Relaxed structures from a DFT study of interstitial H in amorphous In-Ga-Zn oxide (In:Ga:Zn = 1:4:1)

They can include metastable forms and reference structures, such as a clean host or a free molecule. Learned potentials proposed many of the starting structures, and made any amorphous part.

A periodic cell (Ga48HIn12O102Zn12, charge +1), relaxed in r2SCAN:
175
Lattice="12.8583 0 0 0 12.8583 0 0 0 12.8583" pbc="T T T"
O 0.703 7.384 0.068
Ga 6.173 10.158 0.111
O 2.641 10.878 0.09
Ga 11.842 8.151 0.161
Ga 9.687 2.376 0.276
In 1.739 12.788 0.273
Ga 6.416 6.739 0.361
Ga 3.404 5.148 0.579
O 7.947 5.58 0.577
O 7.453 11.491 0.639
O 6.04 1.233 0.664
O 10.864 6.485 0.719
O 11.22 1.525 0.82
Zn 11.667 12.344 0.844
O 6.802 8.521 0.863
O 4.226 3.479 0.976
O 1.541 2.146 1.2
Ga 5.101 12.444 1.259
O 3.462 0.405 1.69
O 5.155 10.574 1.667
Ga 9.015 11.4 1.657
O 8.659 2.798 1.759
O 2.057 8.809 1.795
Ga 3.207 2.276 1.945
In 12.553 2.694 1.892
O 0.513 12.209 1.855
O 11.778 8.789 2.004
O 5.959 6.213 2.127
Zn 7.117 1.585 2.32
Zn 7.207 4.72 2.287
O 2.969 5.697 2.349
Zn 3.577 9.772 2.315
Ga 11.293 5.987 2.419
O 10.603 11.971 2.544
O 11.135 4.153 2.592
O 8.834 9.739 2.604
Ga 0.589 8.202 2.673
O 0.194 6.376 2.853
In 6.793 8.806 2.934
O 8.25 12.81 3.004
O 6.408 3.174 3.128
O 5.646 0.048 3.151
Ga 9.518 3.486 3.231
Ga 4.485 6.494 3.169
Ga 10.366 8.925 3.207
Ga 0.308 0.025 3.49
O 10.195 7.081 3.473
O 4.61 8.328 3.503
O 11.907 1.395 3.583
Ga 1.568 5.378 3.612
Ga 10.043 0.476 3.709
O 3.66 2.46 3.754
O 0.837 3.675 3.751
O 8.491 4.861 3.828
In 3.739 0.037 3.992
O 3.371 10.747 4.113
Ga 6.964 11.994 4.079
Ga 5.128 3.511 4.306
O 0.661 8.822 4.35
O 1.805 0.586 4.386
O 6.321 10.286 4.409
O 9.527 2.142 4.466
O 4.675 5.278 4.542
Ga 8.785 6.49 4.506
O 7.295 7.567 4.556
Zn 1.55 10.463 4.721
Zn 1.901 2.492 4.859
O 12.826 11.682 4.879
Zn 12.035 2.804 4.995
O 2.168 6.27 5.113
O 10.614 9.35 5.075
Ga 4.647 9.582 5.053
O 9.989 12.345 5.32
Ga 11.229 11.01 5.487
O 4.528 0.466 5.926
O 11.013 4.149 5.874
O 7.245 12.475 5.871
O 5.436 3.114 6.139
In 1.128 7.838 6.138
Zn 9.415 3.04 6.241
O 9.17 6.989 6.249
O 12.09 6.998 6.323
O 4.528 8.147 6.331
In 3.893 6.071 6.358
O 12.669 1.722 6.464
Ga 10.625 8.054 6.511
O 1.642 9.881 6.573
O 2.411 2.666 6.662
O 4.544 10.688 6.688
Ga 4.054 1.984 6.816
In 7.21 7.559 6.773
Ga 5.654 12.154 6.787
Ga 8.878 12.675 6.785
In 0.389 12.704 6.933
O 5.916 5.938 7.022
Ga 11.758 5.298 7.083
Ga 6.468 4.186 7.245
O 8.275 4.301 7.157
O 11.771 11.256 7.253
O 9.319 1.45 7.484
O 0.587 4.828 7.605
Ga 2.847 10.763 7.585
O 2.258 12.472 7.728
O 2.109 7.255 7.875
O 6.556 9.163 8.002
O 9.034 11.256 7.955
In 0.665 2.771 8.098
O 3.614 4.912 8.108
Ga 4.753 8.703 8.125
O 10.554 8.74 8.216
O 10.659 5.895 8.433
Ga 10.665 10.545 8.527
O 6.303 12.36 8.481
O 4.387 1.871 8.61
Ga 1.933 5.481 8.694
Ga 9.013 5.159 8.783
O 7.753 6.599 8.79
O 3.333 9.593 8.93
Ga 10.088 2.142 9.018
O 11.577 3.177 8.952
O 5.97 4.023 9.097
O 0.487 0.857 9.169
In 7.44 10.671 9.239
Zn 5.878 5.965 9.285
Ga 4.021 3.55 9.379
O 4.628 7.37 9.432
Ga 5.255 0.562 9.604
O 8.936 3.473 9.642
O 2.033 3.563 9.595
Ga 1.96 8.249 9.592
Ga 2.09 0.001 9.715
In 11.361 7.392 9.846
O 0.191 8.792 9.825
O 3.887 12.272 9.791
O 1.558 11.163 10.238
O 10.645 0.935 10.337
O 2.007 6.437 10.272
O 11.026 10.963 10.258
Zn 7.254 3.06 10.355
Ga 8.014 7.46 10.458
O 8.324 9.238 10.466
O 8.003 12.023 10.74
Ga 12.472 1.085 10.85
Zn 11.584 3.964 10.788
O 9.32 6.196 10.787
O 6.2 1.444 10.883
O 12.221 5.762 10.881
Ga 12.796 10.582 10.876
In 3.676 10.722 11.14
O 3.981 3.232 11.223
O 6.477 6.898 11.315
Ga 4.585 7.737 11.273
O 2.252 1.049 11.373
Ga 1.975 2.963 11.431
O 2.817 8.654 11.366
O 5.371 9.453 11.427
Ga 9.654 12.615 11.356
O 0.083 2.724 11.513
O 10.7 8.311 11.624
Zn 9.75 9.922 11.58
Ga 0.946 6.033 11.723
O 12.7 12.485 11.944
Ga 7.009 0.106 12.137
O 6.694 3.772 12.061
O 10.21 3.889 12.249
O 8.686 1.066 12.325
O 5.331 11.942 12.253
Ga 5.287 2.648 12.442
O 1.887 4.628 12.509
Ga 9.599 5.605 12.524
H 7.221 4.397 12.625
O 12.838 9.813 12.551
O 4.437 6.519 12.735
O 10.052 11.42 12.797
Ga 1.706 9.167 12.856

A periodic cell (Ga48HIn12O102Zn12, charge +1), relaxed in HSE06:
175
Lattice="12.8583 0 0 0 12.8583 0 0 0 12.8583" pbc="T T T"
O 0.701 7.377 0.063
Ga 6.159 10.166 0.135
O 2.622 10.891 0.064
Ga 11.845 8.141 0.155
Ga 9.68 2.385 0.276
In 1.724 12.788 0.271
Ga 6.411 6.752 0.371
Ga 3.403 5.148 0.583
O 7.934 5.583 0.567
O 7.453 11.486 0.641
O 6.03 1.233 0.661
O 10.851 6.485 0.724
O 11.218 1.55 0.82
Zn 11.656 12.369 0.839
O 6.782 8.529 0.899
O 4.209 3.471 0.964
O 1.523 2.163 1.23
Ga 5.081 12.455 1.251
O 3.449 0.413 1.682
O 5.128 10.596 1.663
Ga 9.012 11.397 1.654
O 8.666 2.804 1.764
O 2.061 8.811 1.777
Ga 3.196 2.275 1.949
In 12.544 2.686 1.914
O 0.5 12.235 1.853
O 11.788 8.774 2.001
O 5.949 6.203 2.123
Zn 7.111 1.593 2.315
Zn 7.212 4.726 2.289
Zn 3.582 9.755 2.339
O 2.97 5.692 2.356
Ga 11.3 5.989 2.417
O 10.581 11.996 2.532
O 11.143 4.157 2.596
O 8.849 9.735 2.605
Ga 0.601 8.191 2.658
O 0.202 6.369 2.846
In 6.808 8.807 2.956
O 8.234 12.812 3.015
O 6.416 3.182 3.138
O 5.628 0.047 3.154
Ga 9.524 3.492 3.23
Ga 4.488 6.49 3.17
Ga 10.379 8.922 3.203
Ga 0.31 0.035 3.493
O 10.209 7.084 3.478
O 4.621 8.321 3.51
O 11.906 1.397 3.591
Ga 1.568 5.374 3.622
Ga 10.025 0.48 3.71
O 3.666 2.471 3.748
O 0.836 3.678 3.787
O 8.511 4.878 3.816
In 3.739 0.024 3.995
O 3.368 10.741 4.126
Ga 6.948 12.004 4.082
Ga 5.129 3.514 4.304
O 0.701 8.794 4.337
O 1.82 0.589 4.357
O 6.313 10.291 4.398
O 9.527 2.148 4.46
O 4.676 5.279 4.544
Ga 8.796 6.499 4.507
O 7.31 7.575 4.564
Zn 1.54 10.452 4.733
Zn 1.922 2.483 4.868
O 12.834 11.691 4.88
Zn 12.053 2.815 5.003
O 2.173 6.254 5.126
O 10.647 9.358 5.067
Ga 4.646 9.579 5.056
O 9.982 12.343 5.316
Ga 11.237 11.026 5.482
O 4.532 0.459 5.926
O 11.018 4.142 5.897
O 7.238 12.461 5.879
O 5.443 3.119 6.135
In 1.136 7.821 6.132
Zn 9.414 3.037 6.245
O 9.178 7.014 6.244
O 12.098 6.996 6.33
O 4.511 8.146 6.334
In 3.904 6.072 6.353
O 12.703 1.724 6.466
Ga 10.643 8.061 6.502
O 1.632 9.856 6.575
O 2.428 2.656 6.673
O 4.536 10.681 6.687
Ga 4.071 1.982 6.812
In 7.228 7.556 6.784
Ga 5.646 12.143 6.792
Ga 8.876 12.672 6.781
O 5.925 5.949 7.014
In 0.381 12.714 6.964
Ga 11.76 5.3 7.093
Ga 6.467 4.194 7.242
O 8.272 4.302 7.158
O 11.763 11.28 7.247
O 9.324 1.441 7.486
O 0.581 4.824 7.626
Ga 2.833 10.742 7.578
O 2.241 12.443 7.734
O 2.102 7.254 7.874
O 6.559 9.158 7.991
O 9.039 11.257 7.952
In 0.667 2.775 8.103
O 3.623 4.92 8.101
Ga 4.755 8.702 8.121
O 10.58 8.745 8.202
O 10.659 5.899 8.441
Ga 10.671 10.546 8.517
O 6.28 12.327 8.492
O 4.42 1.869 8.599
Ga 1.944 5.485 8.684
Ga 9.015 5.157 8.783
O 7.753 6.592 8.796
O 3.335 9.588 8.925
Ga 10.086 2.137 9.023
O 11.576 3.163 8.956
O 5.966 4.032 9.087
O 0.491 0.858 9.166
In 7.454 10.671 9.229
Zn 5.873 5.973 9.271
Ga 4.024 3.54 9.367
O 4.638 7.383 9.441
Ga 5.252 0.553 9.609
O 8.928 3.467 9.627
O 2.048 3.556 9.581
Ga 1.963 8.244 9.589
Ga 2.078 12.846 9.726
In 11.368 7.393 9.848
O 0.195 8.777 9.823
O 3.873 12.284 9.819
O 11.04 10.949 10.243
O 1.547 11.152 10.232
O 10.64 0.93 10.342
Zn 7.242 3.063 10.349
O 2.007 6.434 10.262
O 8.324 9.236 10.447
Ga 8.01 7.459 10.461
O 8.005 12.017 10.741
Ga 12.471 1.085 10.847
Zn 11.588 3.97 10.792
O 9.311 6.201 10.794
O 6.206 1.432 10.878
O 12.226 5.77 10.878
Ga 12.796 10.559 10.866
In 3.674 10.723 11.144
O 3.984 3.207 11.208
O 6.478 6.923 11.331
Ga 4.585 7.741 11.281
O 2.227 1.047 11.38
Ga 1.978 2.962 11.415
O 2.813 8.655 11.361
Ga 9.64 12.628 11.368
O 0.09 2.727 11.49
O 5.351 9.456 11.462
O 10.706 8.308 11.618
Zn 9.761 9.924 11.557
Ga 0.952 6.035 11.715
O 12.699 12.493 11.943
Ga 7.004 0.1 12.138
O 6.692 3.76 12.062
O 10.194 3.893 12.243
O 8.678 1.069 12.335
O 5.335 11.944 12.257
Ga 5.281 2.646 12.441
O 1.903 4.632 12.488
Ga 9.587 5.606 12.526
O 12.838 9.8 12.539
H 7.202 4.405 12.611
O 4.437 6.515 12.733
Ga 1.705 9.173 12.847
O 10.044 11.424 12.787

A periodic cell (Ga48HIn12O102Zn12, charge +1), relaxed in r2SCAN:
175
Lattice="12.8583 0 0 0 12.8583 0 0 0 12.8583" pbc="T T T"
Ga 11.841 8.12 0.141
Ga 6.162 10.161 0.109
O 2.623 10.943 0.067
Ga 9.607 2.495 0.219
Ga 6.472 6.713 0.337
In 1.673 12.849 0.324
H 11.691 1.119 0.355
Ga 3.421 5.168 0.565
O 7.47 11.468 0.599
O 6.032 1.189 0.682
O 8.132 5.86 0.693
O 10.975 6.479 0.66
Zn 11.914 11.45 0.837
O 11.196 1.79 0.92
O 6.729 8.512 0.869
O 4.135 3.454 0.979
Ga 5.062 12.449 1.237
O 1.464 2.058 1.304
Zn 7.023 4.308 1.495
Ga 9.024 11.383 1.608
O 3.45 0.417 1.714
O 8.602 2.869 1.717
O 5.136 10.6 1.652
O 2.014 8.881 1.79
O 0.628 11.935 1.932
Ga 3.152 2.285 2.001
O 5.901 5.963 1.964
O 11.742 8.851 1.969
In 12.602 2.842 2.102
O 2.983 5.793 2.304
Zn 3.592 9.751 2.322
Zn 7.068 1.52 2.361
Ga 11.277 6.005 2.399
O 10.645 11.882 2.471
O 11.043 4.2 2.596
O 8.813 9.731 2.579
Ga 0.559 8.254 2.671
O 0.177 6.428 2.822
In 6.822 8.8 2.922
O 8.282 12.784 2.972
O 6.452 3.188 3.064
Ga 4.578 6.464 3.1
O 5.67 0.033 3.167
Ga 9.404 3.531 3.218
Ga 10.315 8.891 3.198
O 10.095 7.041 3.408
Ga 0.35 12.831 3.448
O 4.655 8.311 3.452
Ga 10.087 0.41 3.617
O 11.944 1.322 3.555
O 0.971 3.755 3.64
Ga 1.617 5.472 3.561
O 3.696 2.463 3.786
In 3.755 0.071 4
O 3.404 10.746 4.115
Ga 6.993 11.975 4.076
O 1.809 0.614 4.348
Ga 5.189 3.55 4.263
O 9.637 2.104 4.39
O 8.568 4.629 4.369
O 0.608 8.851 4.353
O 6.367 10.266 4.408
O 4.657 5.291 4.518
Ga 8.719 6.402 4.494
O 7.231 7.477 4.496
Zn 1.575 10.458 4.685
Zn 1.829 2.526 4.853
O 12.845 11.671 4.879
O 10.594 9.327 5.046
Ga 4.683 9.59 5.032
O 2.154 6.329 5.099
Zn 11.636 2.461 5.171
O 10.015 12.339 5.275
Ga 11.239 10.982 5.443
O 4.513 0.491 5.943
O 11.018 4.096 5.906
O 7.257 12.498 5.856
O 5.438 3.148 6.128
Zn 9.21 3.31 6.063
In 1.095 7.856 6.139
O 9.122 7.034 6.211
In 3.874 6.105 6.331
O 12.067 6.994 6.333
O 4.57 8.179 6.316
O 12.668 1.632 6.498
Ga 10.592 8.043 6.505
O 1.658 9.897 6.551
O 2.364 2.656 6.652
In 7.172 7.561 6.746
O 4.579 10.716 6.677
Ga 8.908 12.754 6.736
Ga 4.034 2.038 6.79
Ga 5.667 12.207 6.788
In 0.395 12.623 6.936
O 5.865 5.963 7.049
Ga 11.744 5.268 7.072
O 11.769 11.188 7.217
Ga 6.383 4.204 7.325
O 8.18 4.343 7.261
O 9.296 1.552 7.386
Ga 2.879 10.787 7.536
O 0.57 4.825 7.611
O 2.139 7.243 7.837
O 2.248 12.466 7.757
O 9.033 11.335 7.932
O 6.583 9.198 7.994
In 0.627 2.761 8.09
O 3.612 4.894 8.071
Ga 4.781 8.768 8.111
O 10.53 8.745 8.209
O 10.614 5.882 8.394
Ga 10.624 10.562 8.491
O 6.276 12.393 8.499
O 4.415 1.918 8.581
Ga 1.938 5.458 8.673
Ga 8.967 5.172 8.815
O 7.721 6.631 8.781
O 11.523 3.186 8.923
O 3.337 9.645 8.912
Ga 10.002 2.183 8.978
O 0.456 0.855 9.183
O 5.938 4.086 9.204
In 7.444 10.739 9.222
Zn 5.833 6.024 9.294
Ga 4.014 3.567 9.393
O 4.593 7.441 9.425
Ga 5.254 0.629 9.622
O 2.02 3.568 9.573
Ga 2.061 8.21 9.553
Ga 2.056 0.018 9.738
O 8.869 3.497 9.703
O 0.245 8.699 9.745
In 11.313 7.348 9.795
O 3.86 12.35 9.829
O 11.083 10.958 10.211
O 10.611 0.967 10.315
O 2.062 6.421 10.252
O 1.465 11.223 10.324
Ga 7.986 7.497 10.421
O 8.309 9.27 10.424
Zn 7.237 3.298 10.653
Zn 11.563 4.006 10.735
O 9.351 6.282 10.745
Ga 12.792 10.313 10.683
O 8.055 12.057 10.746
Ga 12.449 1.135 10.836
O 12.252 5.788 10.836
O 6.22 1.48 10.914
In 3.691 10.771 11.143
O 3.936 3.204 11.226
O 6.478 6.907 11.297
Ga 4.58 7.767 11.281
O 2.804 8.716 11.34
O 2.157 1.068 11.392
Ga 1.943 2.995 11.415
O 5.372 9.472 11.413
Ga 9.711 12.625 11.396
O 0.054 2.796 11.468
Zn 9.72 9.914 11.519
O 10.795 8.378 11.553
Ga 0.97 6.062 11.695
Ga 7.02 0.117 12.133
O 10.166 3.959 12.179
O 5.337 11.943 12.231
O 12.482 0.033 12.313
O 8.747 1.021 12.431
O 6.655 3.79 12.418
Ga 5.251 2.635 12.454
O 1.867 4.652 12.52
Ga 9.601 5.683 12.497
O 12.8 9.938 12.532
O 4.399 6.544 12.677
O 0.728 7.487 12.831
Ga 1.713 9.247 12.845
O 10.082 11.326 12.774

A periodic cell (Ga48HIn12O102Zn12, charge +1), relaxed in HSE06:
175
Lattice="12.8583 0 0 0 12.8583 0 0 0 12.8583" pbc="T T T"
O 2.595 10.967 0.038
Ga 11.841 8.113 0.137
Ga 6.15 10.167 0.132
Ga 9.609 2.501 0.227
In 1.66 0.008 0.329
Ga 6.473 6.732 0.343
H 11.699 1.149 0.356
Ga 3.422 5.171 0.564
O 7.467 11.466 0.602
O 6.023 1.188 0.678
O 8.125 5.868 0.683
O 10.964 6.482 0.667
Zn 11.905 11.473 0.817
O 11.209 1.819 0.916
O 6.717 8.524 0.903
O 4.12 3.45 0.968
Ga 5.045 12.458 1.228
O 1.455 2.066 1.321
Zn 7.019 4.31 1.483
O 5.106 10.62 1.644
Ga 9.018 11.376 1.605
O 3.445 0.426 1.71
O 8.611 2.88 1.722
O 2.016 8.89 1.773
O 0.611 11.956 1.926
Ga 3.147 2.285 2.003
O 5.893 5.963 1.952
O 11.748 8.834 1.97
In 12.604 2.835 2.134
O 2.988 5.791 2.306
Zn 3.596 9.735 2.346
Zn 7.057 1.524 2.358
Ga 11.288 6.007 2.398
O 10.625 11.902 2.453
O 11.055 4.205 2.602
O 8.825 9.725 2.583
Ga 0.571 8.249 2.657
O 0.188 6.426 2.814
In 6.839 8.795 2.945
O 8.268 12.783 2.983
O 6.459 3.195 3.07
Ga 4.583 6.462 3.096
O 5.657 0.033 3.17
Ga 9.418 3.533 3.218
Ga 10.327 8.886 3.197
O 10.106 7.041 3.413
O 4.669 8.305 3.457
Ga 0.35 12.832 3.453
Ga 10.072 0.407 3.616
O 11.941 1.315 3.563
O 0.979 3.757 3.646
Ga 1.621 5.469 3.561
O 3.704 2.474 3.779
In 3.756 0.063 4
O 3.402 10.742 4.128
Ga 6.979 11.982 4.078
O 1.824 0.622 4.31
Ga 5.192 3.554 4.261
O 0.648 8.825 4.342
O 9.641 2.105 4.385
O 8.594 4.638 4.368
O 6.359 10.269 4.396
O 4.667 5.297 4.517
Ga 8.733 6.408 4.5
O 7.251 7.485 4.51
Zn 1.569 10.45 4.705
Zn 1.845 2.521 4.854
O 12.856 11.68 4.89
O 10.627 9.332 5.039
Ga 4.683 9.588 5.036
O 2.161 6.309 5.106
Zn 11.614 2.429 5.203
O 10.012 12.336 5.273
Ga 11.248 10.995 5.441
O 4.518 0.491 5.939
O 11.022 4.082 5.931
O 7.25 12.484 5.863
O 5.439 3.16 6.128
Zn 9.2 3.339 6.056
In 1.107 7.835 6.131
O 9.133 7.053 6.21
In 3.887 6.105 6.323
O 12.077 6.988 6.336
O 4.541 8.181 6.317
O 12.695 1.627 6.505
Ga 10.614 8.047 6.497
O 1.648 9.868 6.559
O 2.374 2.645 6.656
O 4.57 10.714 6.674
Ga 8.904 12.749 6.733
Ga 4.046 2.039 6.785
In 7.196 7.555 6.767
Ga 5.657 12.199 6.791
O 5.87 5.982 7.048
In 0.379 12.627 6.985
Ga 11.748 5.267 7.08
O 11.758 11.204 7.215
Ga 6.371 4.219 7.329
O 8.167 4.347 7.269
O 9.301 1.539 7.39
Ga 2.868 10.763 7.533
O 0.566 4.82 7.631
O 2.134 7.24 7.835
O 2.233 12.435 7.765
O 9.031 11.329 7.929
O 6.579 9.188 7.984
In 0.632 2.764 8.094
O 3.618 4.895 8.057
Ga 4.778 8.752 8.107
O 10.551 8.743 8.198
O 10.618 5.879 8.403
Ga 10.621 10.555 8.483
O 6.253 12.364 8.506
O 4.439 1.916 8.571
Ga 1.95 5.462 8.662
Ga 8.969 5.168 8.817
O 7.725 6.625 8.792
O 11.528 3.169 8.931
O 3.34 9.632 8.905
Ga 10.004 2.178 8.977
O 0.459 0.854 9.18
O 5.929 4.094 9.2
In 7.45 10.739 9.213
Zn 5.842 6.031 9.315
Ga 4.015 3.557 9.383
O 4.6 7.445 9.437
Ga 2.058 8.209 9.548
Ga 5.247 0.62 9.623
O 2.035 3.564 9.56
Ga 2.045 0.002 9.75
O 8.866 3.492 9.692
O 0.242 8.684 9.744
In 11.317 7.343 9.8
O 3.848 12.355 9.851
O 2.059 6.422 10.241
O 11.089 10.941 10.195
O 10.609 0.959 10.314
O 1.45 11.208 10.306
Ga 7.991 7.5 10.426
O 8.309 9.272 10.406
Zn 7.229 3.277 10.641
Zn 11.566 4.012 10.739
Ga 12.788 10.294 10.675
O 8.05 12.053 10.747
Ga 12.447 1.142 10.831
O 12.254 5.795 10.841
O 9.351 6.29 10.751
O 6.219 1.466 10.909
O 3.937 3.176 11.212
In 3.691 10.775 11.152
O 6.484 6.931 11.308
Ga 4.568 7.776 11.288
O 2.795 8.724 11.336
O 2.133 1.066 11.392
O 0.064 2.8 11.445
Ga 1.947 2.995 11.4
O 5.35 9.474 11.449
Ga 9.693 12.641 11.403
O 10.798 8.374 11.549
Zn 9.733 9.918 11.494
Ga 0.976 6.068 11.688
Ga 7.013 0.113 12.133
O 10.151 3.962 12.174
O 5.34 11.946 12.233
O 12.479 0.058 12.317
O 8.739 1.035 12.43
O 6.651 3.778 12.409
Ga 5.245 2.635 12.452
O 1.883 4.66 12.498
Ga 9.596 5.685 12.498
O 12.791 9.935 12.524
O 4.399 6.542 12.67
O 0.725 7.49 12.824
Ga 1.704 9.264 12.837
O 10.069 11.333 12.761

A periodic cell (Ga48HIn12O102Zn12, charge +1), relaxed in r2SCAN:
175
Lattice="12.8583 0 0 0 12.8583 0 0 0 12.8583" pbc="T T T"
Ga 11.876 8.151 0.115
Ga 6.158 10.17 0.132
In 1.745 0.02 0.315
Ga 9.668 2.438 0.278
Ga 6.487 6.703 0.354
Ga 3.432 5.165 0.562
O 10.999 6.479 0.636
O 7.449 11.478 0.637
O 6.002 1.194 0.717
O 8.146 5.86 0.703
O 11.17 1.596 0.908
O 6.723 8.515 0.879
Zn 11.614 12.47 0.903
O 4.15 3.462 1.007
O 1.5 2.111 1.202
Ga 5.045 12.446 1.276
Zn 7.03 4.302 1.514
O 5.094 10.592 1.65
Ga 9.007 11.375 1.635
O 8.591 2.871 1.727
O 2.024 8.896 1.743
O 3.43 0.417 1.75
O 0.484 12.196 1.832
Ga 3.141 2.304 2.014
In 12.547 2.742 1.981
O 5.937 5.975 1.998
O 11.775 8.782 1.976
O 3.003 5.775 2.306
Zn 7.066 1.526 2.38
Ga 11.304 5.992 2.369
Zn 3.597 9.695 2.354
O 10.58 11.937 2.54
O 11.058 4.183 2.574
Ga 0.597 8.222 2.642
O 8.843 9.71 2.574
O 0.202 6.398 2.808
In 6.848 8.769 2.931
O 8.238 12.801 3.009
O 6.445 3.184 3.088
Ga 4.588 6.442 3.118
O 5.636 0.016 3.191
Ga 9.414 3.544 3.21
Ga 10.358 8.872 3.182
O 10.127 7.025 3.409
Ga 1.613 5.407 3.528
O 4.666 8.293 3.461
Ga 0.34 12.846 3.485
O 11.929 1.335 3.587
O 0.957 3.688 3.567
Ga 10.032 0.448 3.683
O 3.684 2.465 3.801
In 3.737 0.059 4.035
O 3.392 10.724 4.145
Ga 6.968 11.974 4.1
Ga 5.189 3.541 4.289
O 0.704 8.788 4.338
O 1.797 0.597 4.399
O 9.61 2.134 4.414
O 8.583 4.637 4.373
O 6.375 10.25 4.399
O 4.693 5.291 4.549
Ga 8.761 6.404 4.504
O 7.262 7.469 4.51
Zn 1.823 2.537 4.838
Zn 1.572 10.422 4.75
O 12.843 11.638 4.87
O 10.629 9.328 5.04
Ga 4.702 9.58 5.031
Zn 11.68 2.531 5.128
O 2.159 6.224 5.085
O 9.997 12.347 5.322
Ga 11.225 10.995 5.462
O 11.016 4.109 5.922
O 7.239 12.479 5.882
O 4.506 0.49 5.965
Zn 9.2 3.325 6.057
In 1.14 7.768 6.116
O 5.432 3.133 6.153
O 9.151 7.051 6.225
O 4.65 8.165 6.301
In 3.879 6.09 6.358
O 12.085 7.002 6.351
O 12.603 1.643 6.512
Ga 10.619 8.068 6.51
O 2.336 2.626 6.646
O 1.624 9.827 6.616
In 7.18 7.539 6.74
O 4.571 10.698 6.692
Ga 4.016 2.038 6.812
Ga 5.648 12.201 6.816
Ga 8.879 12.758 6.774
In 0.388 12.654 6.931
Ga 11.744 5.285 7.076
O 5.866 5.953 7.093
O 11.784 11.191 7.236
O 8.173 4.349 7.272
O 9.252 1.565 7.405
Ga 6.374 4.185 7.356
Ga 2.856 10.775 7.548
O 0.566 4.821 7.611
O 2.309 7.138 7.749
O 2.251 12.468 7.719
O 6.627 9.197 7.997
O 9.034 11.343 7.972
In 0.617 2.757 8.081
O 3.637 4.803 8.069
Ga 4.832 8.788 8.081
O 10.608 8.771 8.224
O 10.604 5.867 8.398
Ga 10.632 10.593 8.527
O 6.278 12.384 8.515
O 4.409 1.901 8.601
Ga 1.965 5.381 8.664
Ga 8.95 5.177 8.83
O 7.731 6.656 8.798
H 0.228 9.162 8.783
O 3.379 9.629 8.895
Ga 9.975 2.206 8.975
O 11.539 3.149 8.995
O 0.458 0.86 9.167
O 5.953 4.082 9.239
Zn 5.843 6.029 9.301
In 7.442 10.721 9.253
Ga 4.034 3.542 9.428
O 4.589 7.458 9.429
O 0.381 8.454 9.422
Ga 2.279 8.1 9.505
Ga 5.249 0.612 9.637
O 2.005 3.536 9.587
Ga 2.055 0.003 9.721
O 8.863 3.511 9.724
In 11.281 7.313 9.807
O 3.858 12.312 9.79
O 1.416 11.158 10.136
O 2.106 6.362 10.229
O 11.037 11.009 10.248
O 10.563 0.972 10.303
Ga 8.021 7.516 10.444
O 8.366 9.287 10.457
Zn 7.255 3.294 10.706
Ga 12.384 1.211 10.772
Zn 11.56 4.007 10.788
O 12.283 5.775 10.804
O 9.35 6.25 10.754
O 7.961 12.068 10.763
O 6.168 1.493 10.941
In 3.717 10.753 11.119
Ga 12.732 10.994 11.083
O 3.927 3.229 11.257
O 6.502 6.925 11.305
Ga 4.646 7.771 11.303
O 2.856 8.684 11.316
O 2.214 1.054 11.367
Ga 1.95 2.975 11.441
O 5.417 9.489 11.405
Ga 9.597 12.677 11.371
O 0.056 2.774 11.53
O 10.775 8.349 11.544
Zn 9.8 9.95 11.566
Ga 0.993 6.042 11.678
O 12.623 12.658 11.971
Ga 6.965 0.141 12.164
O 10.191 3.932 12.23
O 5.304 11.953 12.259
O 8.659 1.099 12.378
O 6.631 3.814 12.44
Ga 5.241 2.645 12.477
O 1.881 4.647 12.517
Ga 9.617 5.662 12.517
O 12.829 9.84 12.481
O 4.435 6.536 12.69
O 0.755 7.445 12.821
Ga 1.71 9.218 12.784
O 2.568 10.954 12.826
O 10.061 11.46 12.778
